Relaxed structures: amorphous As50Ga17Te33

A learned potential made each cell by melting and quenching, and DFT then relaxed it at 0 K.

A cell of the glass, with its volume free (As49Ga17Te32), relaxed in r2SCAN+rVV10:
98
Lattice="14.235 0 0 0 14.235 0 0 0 14.235" pbc="T T T"
Ga 4.456 11.652 0.037
As 3.174 13.719 0.075
Te 10.335 5.317 0.202
As 6.915 11.997 0.289
As 9.491 14.013 0.425
As 0.128 11.101 0.5
As 6.238 1.566 0.725
As 5.776 8.678 0.738
As 10.72 10.75 0.743
Ga 4.217 5.756 0.831
As 12.727 9.272 0.797
As 11.722 0.579 0.865
As 9.134 3.357 1.624
Te 2.151 7.31 1.6
Te 6.614 6.352 1.807
Ga 1.064 3.582 1.929
Ga 1.651 9.99 2.042
Te 0.549 1.049 2.106
As 11.524 2.689 2.088
As 9.316 9.209 2.068
As 7.114 10.282 2.07
As 6.512 13.734 2.053
Te 3.731 3.49 2.186
As 4.017 13.826 2.432
Te 3.887 11.175 2.729
As 12.469 9.408 3.276
Te 11.707 12.034 3.284
Te 14.078 4.927 3.77
Ga 9.558 10.638 4.155
As 11.481 1.69 4.331
Te 10.289 5.718 4.304
Te 0.553 9.44 4.342
As 1.156 1.538 4.601
Te 7.543 2.167 4.786
As 3.996 4.071 4.788
As 6.444 4.542 4.915
As 7.607 11.991 4.927
As 3.313 6.442 5.118
Te 6.756 8.209 5.099
As 0.742 13.423 5.203
As 13.427 2.883 5.299
Ga 9.881 3.313 5.272
As 12.6 13.085 5.842
Ga 9.035 7.18 5.99
Te 10.588 9.316 6.27
As 4.296 10.671 6.3
As 6.761 10.347 6.603
Te 4.397 13.254 6.661
As 1.715 5.587 6.764
Ga 5.031 6.915 6.82
Te 8.888 13.217 6.958
As 13.859 11.4 7.183
As 6.121 4.744 7.36
As 0.849 7.734 7.561
As 0.907 13.53 7.691
As 8.291 5.688 7.931
Te 12.895 0.797 8.035
Te 10.119 3.619 8.036
As 12.783 4.405 8.189
Ga 9.798 11.002 8.211
Ga 6.487 13.507 8.227
Te 12.675 7.009 8.37
As 3.244 10.021 8.413
Te 2.194 2.596 8.508
As 4.342 7.901 8.946
Te 6.308 1.675 9.032
As 2.328 6.441 9.042
Te 12.292 11.073 9.304
Ga 3.939 1.413 10.045
As 8.343 10.081 9.985
Ga 11.975 13.631 10.037
As 7.746 6.625 10.213
Te 9.467 0.16 10.337
Ga 4.15 11.318 10.294
As 0.487 2.06 10.4
Te 6.717 12.098 10.529
As 13.383 4.151 10.584
Te 2.688 13.417 10.741
Te 10.269 6.878 10.844
As 11.488 2.552 11.121
Te 7.431 4.338 11.715
Te 0.084 8.127 11.819
Ga 10.13 4.415 11.918
Te 10.099 10.56 12.052
As 4.015 2.634 12.219
As 12.852 13.396 12.289
As 0.899 10.568 12.409
Te 4.134 6.029 12.494
Te 3.481 9.867 12.53
Ga 10.35 13.167 12.499
As 1.66 2.157 12.696
Te 7.378 8.523 12.898
As 5.04 0.526 13.044
As 12.748 1.47 13.024
Ga 1.729 6.718 13.263
Te 0.476 4.363 13.719
Ga 7.921 6.127 13.708
As 8.475 1.882 13.939

A cell of the glass, with its volume free (As51Ga17Te34), relaxed in r2SCAN+rVV10:
102
Lattice="14.344 0 0 0 14.344 0 0 0 14.344" pbc="T T T"
As 1.819 2.963 0.002
As 5.34 10.532 0.003
As 13.676 2.642 0.09
Ga 1.457 13.503 0.214
Te 5.605 3.123 0.45
Te 7.236 6.638 0.534
As 11.581 10.699 0.641
As 0.674 7.578 0.686
As 7.752 1.655 0.788
As 2.211 9.483 0.776
As 10.855 1.093 0.94
Te 11.227 6.565 1.24
As 9.257 10.021 1.269
As 13.219 0.508 1.362
Ga 12.91 8.709 1.421
Te 2.606 1.135 1.701
Te 0.797 11.468 1.924
As 8.577 3.522 2.21
Te 3.887 6.328 2.183
As 9.887 13.637 2.442
As 7.303 14.058 2.391
Te 5.959 10.349 2.557
As 11.758 12.031 2.691
As 10.77 2.617 2.943
Te 14.274 4.635 2.884
As 1.437 6.879 2.962
Ga 1.348 2.495 3.64
As 9.821 6.299 3.58
Ga 4.768 8.304 3.656
Te 4.124 13.458 3.945
As 7.025 3.044 4.024
Te 9.196 8.853 3.994
Te 13.267 8.624 4.059
As 10.22 0.702 4.445
Ga 11.328 10.359 4.49
Ga 0.612 10.659 4.491
As 7.71 0.763 4.617
As 14.21 0.917 4.704
Te 3.494 3.467 5.003
Te 2.833 9.405 5.249
Ga 13.475 4.651 5.479
As 11.214 5.763 5.594
Ga 3.728 0.909 5.739
As 8.008 6.517 5.856
Ga 4.099 11.656 5.868
Te 5.561 7.335 6.039
As 10.118 3.559 6.224
As 7.711 4.045 6.215
Te 6.696 11.361 6.162
As 13.968 12.164 6.247
As 13.164 2.342 6.423
As 1.501 0.296 6.565
As 11.782 11.099 6.788
Te 0.796 6.064 6.975
As 2.217 3.91 7.364
Te 5.714 1.219 7.481
Te 12.676 8.712 7.596
As 0.938 10.816 7.869
Te 9.469 14.161 7.884
As 0.676 2.09 8.049
As 8.945 9.679 8.007
Ga 7.047 13.243 7.987
As 8.622 7.156 8.248
Te 3.004 12.463 8.166
As 10.963 6.346 8.425
As 9.791 4.071 8.634
As 6.511 9.859 8.769
As 5.618 4.991 9.03
Te 3.192 8.551 9.109
As 4.012 1.382 9.518
Te 13.109 13.692 9.474
As 3.494 3.878 9.561
Te 11.674 2.689 9.843
Ga 12.581 9.792 10.012
Ga 10.567 13.063 9.963
As 7.711 2.261 10.071
As 0.001 11.513 10.073
Te 6.284 12.063 10.178
Ga 4.88 6.961 10.274
Te 10.019 10.463 10.355
As 0.044 6.814 10.667
As 6.977 4.409 11.041
Te 10.709 6.751 11.128
Te 6.988 8.308 11.123
As 5.85 1.062 11.252
Ga 2.024 8.11 11.408
Ga 9.612 1.866 11.589
Ga 11.868 4.459 11.835
As 12.813 8.218 11.877
As 1.918 1.714 12.144
As 5.112 3.207 12.227
As 13.762 1.279 12.312
Te 10.039 13.822 12.423
Te 14.274 5.003 12.567
Te 3.183 13.839 12.634
Te 3.738 6.522 12.703
Te 1.509 10.318 12.74
Te 10.02 3.662 13.457
Ga 5.679 8.245 13.464
As 13.541 13.536 13.61
Te 7.757 11.382 13.705
As 9.362 7.989 14.225

A cell of the glass, with its volume free (As49Ga17Te32), relaxed in r2SCAN+rVV10:
98
Lattice="14.2672 0 0 0 14.2672 0 0 0 14.2672" pbc="T T T"
As 1.015 14.001 0.24
Ga 1.444 7.464 0.337
As 4.058 5.723 0.421
Ga 9.383 10.701 0.507
Te 11.418 2.354 0.597
Te 8.025 5.543 1.188
As 3.645 7.99 1.41
Te 2.91 0.977 1.518
Te 6.674 1.462 1.698
Te 7.447 9.492 1.939
Te 11.564 10 1.881
As 13.98 6.751 1.971
As 8.297 13.586 2.036
Te 0.979 4.458 2.297
As 6.327 11.916 2.302
Ga 13.117 2.956 2.618
As 13.057 13.229 2.813
As 1.045 10.213 2.951
Ga 9.16 4.816 3.365
As 11.093 11.882 3.645
As 2.975 7.704 3.713
Te 11.745 4.922 4.03
As 0.507 7.944 3.989
As 5.675 5.23 4.169
As 3.238 10.144 4.193
Te 4.373 13.282 4.282
Te 13.187 1.061 4.416
Te 8.693 2.452 4.387
As 0.303 12.072 4.419
Te 7.859 6.494 4.967
Te 4.196 1.66 5.177
As 12.604 10.754 5.302
Te 6.434 9.651 5.438
Ga 6.309 3.263 5.529
As 3.818 6.167 5.514
Te 10.599 8.296 5.581
As 10.969 3.109 5.831
Te 8.359 13.336 5.756
Ga 6.018 12.188 6.042
As 2.367 9.633 6.441
Ga 4.482 8.36 6.613
As 11.853 12.27 7.121
Ga 9.46 11.773 7.423
Te 1.798 13.626 7.35
Ga 8.106 5.648 7.527
Te 0.341 6.841 7.597
Ga 12.035 7.244 7.594
As 9.23 9.227 7.623
Ga 3.798 1.042 7.736
Te 10.645 4.83 7.932
Ga 3.142 11.408 7.912
Te 6.639 3.573 8.09
Te 2.651 3.394 8.186
As 0.001 3.187 8.275
As 5.479 11.835 8.338
As 13.795 0.745 8.765
As 7.976 7.555 9.11
Te 5.377 8.15 9.192
Te 12.624 10.884 9.216
As 7.576 0.383 9.304
As 11.002 8.734 9.334
As 5.171 14.002 9.372
As 4.317 5.749 9.885
Te 8.562 12.144 9.952
As 1.554 0.256 10.107
Te 11.487 0.948 10.227
As 0.468 6.53 10.206
Te 2.296 10.425 10.177
As 0.369 4.068 10.574
Ga 11.113 12.627 10.733
As 11.264 6.134 10.865
As 0.919 12.368 11.213
As 12.279 3.974 11.34
As 2.732 7.096 11.303
As 6.206 5.408 11.53
As 7.325 0.694 11.755
As 5.008 1.612 11.879
Te 8.901 2.704 12.143
Te 12.751 7.764 12.334
Te 9.027 9.231 12.513
Te 0.637 1.603 12.657
As 5.164 10.778 12.685
Ga 12.388 0.834 12.777
As 5.23 3.73 13.049
As 10.001 5.564 12.979
As 5.145 7.127 12.974
As 2.622 12.988 12.953
As 2.054 5.525 13.166
Te 11.901 12.582 13.239
Te 1.008 9.745 13.404
As 12.234 4.681 13.711
Ga 6.558 8.973 13.748
As 8.547 12.895 13.912
As 10.608 7.711 13.996
Ga 4.815 0.45 14.063
As 6.086 12.493 14.141
Ga 7.39 3.344 14.163
As 3.166 10.952 14.259

A cell of the glass, with its volume free (As51Ga17Te34), relaxed in r2SCAN+rVV10:
102
Lattice="14.381 0 0 0 14.381 0 0 0 14.381" pbc="T T T"
Ga 14.121 2.657 0.056
Te 13.341 7.545 0.06
Ga 10.774 8.445 0.259
Ga 3.598 3.307 0.837
As 11.959 3.432 0.898
As 5.577 4.787 0.987
As 4.296 10.677 1.013
Te 10.582 10.767 1.152
Te 7.104 12.987 1.266
As 3.151 12.797 1.75
As 2.426 9.369 2.005
Ga 14.296 9.023 2.057
Te 0.454 0.996 2.154
As 13.155 5.128 2.221
Te 8.673 5.267 2.243
As 13.74 11.422 2.248
Te 10.483 0.166 2.542
Te 7.023 8.793 2.512
Ga 11.021 6.205 2.685
Te 6.359 1.842 2.978
As 2.547 2.419 3.031
As 1.673 11.423 3.196
Ga 12.507 1.557 3.544
Te 3.922 5.721 3.72
As 7.477 12.446 3.787
As 11.91 3.922 3.983
Ga 2.822 8.088 4.046
As 1.639 4.457 4.093
As 10.764 7.992 4.328
As 8.321 7.463 4.426
Te 0.196 7.884 4.405
As 9.566 11.191 4.436
Ga 4.244 1.194 4.466
As 8.776 0.15 4.563
Ga 6.089 10.046 4.579
As 6.671 3.779 4.786
As 12.238 12.988 5.544
Te 4.227 13.18 5.454
Ga 11.173 6.074 5.905
Te 13.364 0.96 6.041
As 8.683 2.865 5.976
As 13.123 4.559 6.008
Te 4.048 9.396 5.95
Te 8.213 9.685 6.175
As 9.872 12.941 6.205
Te 4.75 2.89 6.456
Ga 2.34 4.199 6.461
As 0.754 11.115 6.812
As 11.69 2.838 7.042
Te 8.944 5.26 7.114
Te 2.044 13.402 7.197
Te 12.399 8.318 7.277
As 12.859 11.748 7.6
As 7.513 1.532 7.739
Te 2.412 6.39 7.864
Te 1.457 2.469 8.284
As 10.073 7.971 8.487
Te 9.782 0.612 8.961
As 1.345 10.236 9.027
Te 6.368 8.214 9.095
Te 7.232 12.036 9.051
As 12.652 2.938 9.304
As 5.45 4.585 9.31
As 12.779 5.441 9.265
Te 13.481 13.591 9.381
As 13.661 9.011 9.615
Ga 1.629 4.664 9.698
Te 4.397 0.122 9.775
As 7.226 2.922 9.802
As 4.81 11.87 10.014
As 10.536 6.113 10.131
As 10.336 2.904 10.216
As 10.307 9.762 10.182
Ga 7.882 9.828 10.544
As 0.707 12.011 10.709
As 6.565 6.255 10.823
As 0.919 7.591 10.783
Ga 8.138 13.847 10.821
As 6.285 1.135 11.263
As 14.204 5.418 11.252
Te 3.718 4.13 11.355
As 4.284 6.721 11.751
As 10.987 7.955 11.754
As 13.368 10.631 11.968
Te 13.417 1.406 12.27
As 5.482 11.955 12.388
As 10.842 2.143 12.521
Te 9.909 13.043 12.46
Te 2.351 0.515 12.565
As 6.951 9.934 12.805
As 0.619 8.972 12.864
As 3.455 10.713 13.065
As 11.341 4.485 13.16
As 9.018 7.584 13.231
Te 7.006 3.753 13.369
Ga 2.079 12.607 13.907
Ga 9.099 5.191 13.961
Ga 8.537 11.416 13.983
Te 1.59 4.465 14.08
Te 13.811 12.341 14.146
Te 4.503 1.012 14.162
Te 4.556 6.998 14.31

A cell of the glass, with its volume free (As49Ga17Te32), relaxed in r2SCAN+rVV10:
98
Lattice="14.1314 0 0 0 14.1314 0 0 0 14.1314" pbc="T T T"
As 6.335 5.62 0.467
As 11.496 6.535 0.478
As 8.357 2.297 0.838
Te 5.657 9.816 0.922
As 2.029 11.881 0.971
As 10.324 0.8 1.119
Te 5.289 0.019 1.195
Te 1.837 1.718 1.378
As 3.04 9.743 1.546
Te 12.063 3.122 1.646
As 8.199 7.873 1.709
Te 1.946 5.854 1.773
As 8.974 10.219 2.002
Ga 4.59 5.899 2.159
Te 12.844 12.965 2.155
As 11.328 9.443 2.3
As 10.433 7.13 2.65
Ga 13.686 1.302 2.69
As 6.08 11.371 3.042
Ga 2.426 3.573 3.254
Te 5.103 3.546 3.425
Te 10.078 0.241 3.717
As 4.906 7.737 3.791
As 3.868 10.393 3.833
As 8.061 1.846 4.144
Ga 11.627 3.974 4.068
As 7.351 7.693 4.051
Te 8.96 4.389 4.219
Te 13.265 6.052 4.23
Te 0.556 9.438 4.161
Ga 0.072 12.053 4.182
Te 2.635 12.966 4.176
As 7.856 10.12 4.291
As 0.01 1.499 5.146
As 1.211 3.649 5.419
As 11.79 2.117 5.651
Te 11.285 10.951 5.813
Ga 4.866 4.152 5.993
Te 3.957 6.633 5.994
Te 5.998 13.591 6.044
As 11.63 7.071 6.077
As 13.149 12.781 6.3
Ga 7.834 1.243 6.535
As 0.543 9.037 6.716
As 3.569 9.923 6.72
As 2.947 12.376 6.745
As 6.043 9.731 6.76
Te 3.081 2.478 6.912
Ga 9.006 4.683 6.883
Te 8.702 7.212 7.339
As 12.285 9.105 7.361
As 0.703 11.476 7.498
As 11.286 3.744 7.577
Te 6.852 3.433 7.743
Te 9.736 0.002 7.904
Ga 6.463 11.855 7.873
As 12.222 5.965 8.22
Te 0.671 5.699 8.257
Te 13.919 1.709 8.92
As 5.711 8.484 8.867
Te 8.699 11.158 8.96
As 3.591 9.795 9.246
As 3.178 13.733 9.533
As 11.663 2.798 9.83
As 4.214 5.738 9.833
As 4.791 11.867 9.78
Ga 8.452 7.204 9.907
As 1.211 12.317 9.935
As 9.527 1.378 10.085
Ga 0.981 3.897 10.2
As 3.421 3.395 10.32
Te 11.736 11.856 10.434
As 7.407 9.363 10.496
As 6.581 5.59 10.741
Ga 13.481 13.815 10.654
Te 6.629 0.893 11.14
Te 10.658 6.42 11.052
Te 0.207 8.471 11.302
As 1.787 10.505 11.666
Ga 10.534 13.815 11.708
Ga 6.875 3.39 11.88
Te 2.515 0.337 11.974
As 3.513 6.509 12.145
Te 5.403 11.229 12.324
Te 13.783 4.558 12.358
As 5.872 7.045 12.644
As 3.5 4.111 12.691
Te 12.685 0.796 12.812
Te 9.448 3.459 12.861
As 9.411 6.119 13.333
As 0.26 11.28 13.47
Ga 7.25 0.426 13.687
Te 9.147 12.745 13.657
Ga 3.809 12.839 13.658
As 5.486 3.442 13.91
As 13.945 8.851 13.899
As 11.45 8.951 13.95
Ga 1.469 3.934 14.072

A cell of the glass, with its volume free (As51Ga17Te34), relaxed in r2SCAN+rVV10:
102
Lattice="14.4824 0 0 0 14.4824 0 0 0 14.4824" pbc="T T T"
Te 10.065 1.825 0.035
As 13.953 0.651 0.332
Te 4.813 10.291 0.387
As 8.882 11.618 0.365
As 3.535 2.105 0.571
Te 8.035 7.295 0.627
Te 0.463 11.321 0.821
As 0.147 2.942 0.898
As 3.559 14.138 1.005
Ga 7.409 9.795 1.15
Te 0.165 6.833 1.348
As 11.004 3.958 1.411
Ga 3.739 8.116 1.4
As 11.108 11.52 1.497
Te 5.829 2.893 1.597
Ga 1.149 13.743 1.591
As 8.088 13.498 1.73
Ga 2.336 5.334 2.193
As 10.511 13.79 2.443
Te 2.102 2.738 2.748
As 12.936 3.125 2.68
As 1.696 8.456 2.84
As 8.093 4.891 3.202
Ga 13.277 5.512 3.236
Te 11.145 7.214 3.165
As 9.713 3.049 3.367
Te 5.23 7.148 3.386
Te 3.46 11.396 3.744
Te 7.538 9.904 3.809
As 10.683 10.63 3.835
Te 14.422 14.196 3.877
As 7.605 12.491 3.982
As 2.618 6.625 4.293
As 7.233 1.582 4.56
Ga 4.965 9.473 4.597
As 9.976 12.85 4.741
As 6.498 3.924 4.84
Te 13.227 10.57 4.753
As 9.413 6.202 4.937
Te 4.695 0.888 5.021
Ga 5.192 12.828 5.036
As 10.838 4.144 5.346
Ga 12.609 8.03 5.34
Te 14.366 6.072 5.522
As 1.799 0.265 5.62
As 8.553 1.013 6.537
As 0.658 2.175 6.769
As 7.664 4.74 6.831
Te 12.028 14.234 6.811
As 4.839 9.362 7.022
As 3.665 4.47 7.139
Te 7.036 8.03 7.123
Ga 12.3 11.634 7.145
As 9.493 3.183 7.255
Te 10.005 10.338 7.315
As 5.223 11.815 7.275
As 1.07 13.17 7.429
Te 11.172 7.831 7.519
As 7.503 12.372 7.91
As 2.773 2.348 8.098
As 14.081 0.499 8.312
Te 2.345 6.36 8.268
Te 6.744 0.518 8.494
Te 5.878 4.043 8.657
Te 13.908 10.938 9.073
Te 13.034 4.078 9.31
Te 2.732 13.651 9.404
As 3.433 11.134 9.536
Ga 7.166 8.321 9.675
Ga 0.967 5.035 10.055
Te 7.479 11.054 10.191
As 1.914 2.79 10.344
Te 10.777 0.209 10.515
Ga 8.188 0.905 10.773
Te 8.727 3.587 10.769
Te 4.848 7.45 10.841
As 13.138 7.566 10.769
As 11.847 10.924 10.777
As 8.918 7.332 11.077
As 5.164 11.768 11.199
As 14.173 13.488 11.37
Te 4.262 2.936 11.528
Te 1.983 9.924 11.554
As 13.159 3.097 11.735
Ga 10.833 2.459 12.038
As 0.549 6.496 11.998
As 9.76 9.384 12.197
As 11.55 6.308 12.266
Ga 4.576 9.644 12.331
As 11.945 12.949 12.281
Ga 5.327 5.221 12.382
As 13.152 9.477 12.376
As 0.635 0.943 12.694
As 7.599 8.419 12.821
Te 6.93 0.147 12.866
Ga 0.988 11.999 12.893
Te 2.974 13.856 12.947
As 7.686 4.607 12.968
As 13.443 5.049 13.247
As 11.371 8.329 13.731
Ga 7.377 2.435 14.022
Te 3.433 6.01 14.278
